Relaxed point defects in Mg2MnN2 (C2/m)

Each is one defect in a periodic cell, named by the atoms that it adds and removes. Nearby atoms may have rearranged, and its site needn't be the most stable one. Unless it was free, the lattice is the bulk crystal's, which may come from another functional.

One Mn vacancy (Mg32Mn15N32, net moment 3 μB), relaxed in r2SCAN+rVV10:
79
Lattice="7.3471 -4.2393 5.6879 2.3694 8.4787 -5.6928 -2.4888 23.3164 -5.6904" pbc="T T T"
Mn -0.009 25.419 -7.951
N 3.065 23.313 -7.28
N 2.947 27.533 -7.264
Mg 2.803 21.221 -6.967
Mg 2.816 25.403 -6.964
N 5.707 27.574 -6.378
N 0.854 16.966 -6.304
Mg 0.887 14.83 -6.157
N 0.896 21.235 -6.235
N 0.905 25.411 -6.245
Mg 0.923 19.107 -6.095
Mg 5.803 25.444 -6.149
Mg 0.834 23.321 -5.842
Mg 3.804 14.838 -5.298
Mg 3.859 19.064 -5.316
Mg 3.865 23.317 -5.263
Mg -1.037 21.278 -5.247
N 3.833 12.707 -5.104
N 3.854 16.962 -5.106
N -0.991 19.091 -5.089
N 3.919 21.162 -5.062
Mg 1.954 8.513 -4.456
Mg 1.919 12.724 -4.399
Mg 1.922 16.952 -4.386
Mg 6.798 19.06 -4.404
Mg 6.807 23.326 -4.407
Mg 1.988 21.221 -4.307
N 1.787 6.386 -4.121
N 1.716 10.626 -4.133
N 1.745 14.823 -4.133
N 6.627 16.945 -4.105
N 1.701 19.08 -4.083
N 6.699 21.191 -4.136
Mn 4.956 21.115 -3.49
Mn -0.059 10.608 -3.398
Mn 4.759 12.727 -3.415
Mn -0.049 14.828 -3.4
Mn 4.826 16.92 -3.429
Mn -0.086 19.067 -3.417
Mn 2.418 6.208 -2.28
Mn 2.413 10.752 -2.306
Mn 7.227 12.727 -2.255
Mn 2.454 14.825 -2.301
Mn 7.306 16.979 -2.254
Mn 6.956 8.459 -2.215
Mn 2.314 19.068 -2.249
N 5.509 21.241 -1.664
N 0.582 6.353 -1.603
N 0.593 10.609 -1.573
N 5.466 12.718 -1.586
N 5.487 16.945 -1.614
N 5.394 8.461 -1.504
Mg 5.3 19.091 -1.369
Mg 0.44 4.233 -1.326
Mg 5.264 6.357 -1.327
Mg 0.408 8.488 -1.306
Mg 5.292 10.572 -1.336
Mg 5.331 14.852 -1.306
N 8.171 8.466 -0.79
N 3.351 6.342 -0.604
N 3.376 10.588 -0.642
N 3.392 14.839 -0.615
Mg 8.21 6.369 -0.465
Mg 3.45 12.719 -0.452
Mg 3.392 4.207 -0.383
Mg 3.418 8.468 -0.418
Mg 1.443 2.072 0.417
Mg 6.304 4.25 0.417
Mg 6.31 12.708 0.428
N 1.397 0.025 0.454
Mg 6.271 8.466 0.483
N 6.398 2.155 0.613
N 6.334 6.346 0.617
N 6.36 10.58 0.604
Mg 4.4 6.343 1.312
Mg 4.478 2.09 1.383
N 4.189 4.223 1.612
N 4.585 0 1.698
Mn 7.373 2.245 2.243
